Relaxed crystal structures

Pd3CuIn4 (Im-3m), relaxed in r2SCAN+rVV10:
{"group": "Im-3m", "cell": {"a": 6.482}, "sites": [["In", "8c", 0.25, 0.25, 0.25], ["Pd", "6b", 0, 0.5, 0.5], ["Cu", "2a", 0, 0, 0]]}

Pt3In4Sn (R-3m), relaxed in r2SCAN+rVV10:
{"group": "R-3m", "cell": {"a": 4.483, "c": 28.64}, "sites": [["Pt", "3a", 0, 0, 0], ["Pt", "6c", 0, 0, 0.2012], ["In", "6c", 0, 0, 0.0948], ["In", "6c", 0, 0, 0.2996], ["Sn", "3b", 0, 0, 0.5]]}

Rh3PtIn4 (Im-3m), relaxed in r2SCAN+rVV10:
{"group": "Im-3m", "cell": {"a": 6.431}, "sites": [["In", "8c", 0.25, 0.25, 0.25], ["Rh", "6b", 0, 0.5, 0.5], ["Pt", "2a", 0, 0, 0]]}

Rh3IrIn4 (Im-3m), relaxed in r2SCAN+rVV10:
{"group": "Im-3m", "cell": {"a": 6.398}, "sites": [["In", "8c", 0.25, 0.25, 0.25], ["Rh", "6b", 0, 0.5, 0.5], ["Ir", "2a", 0, 0, 0]]}
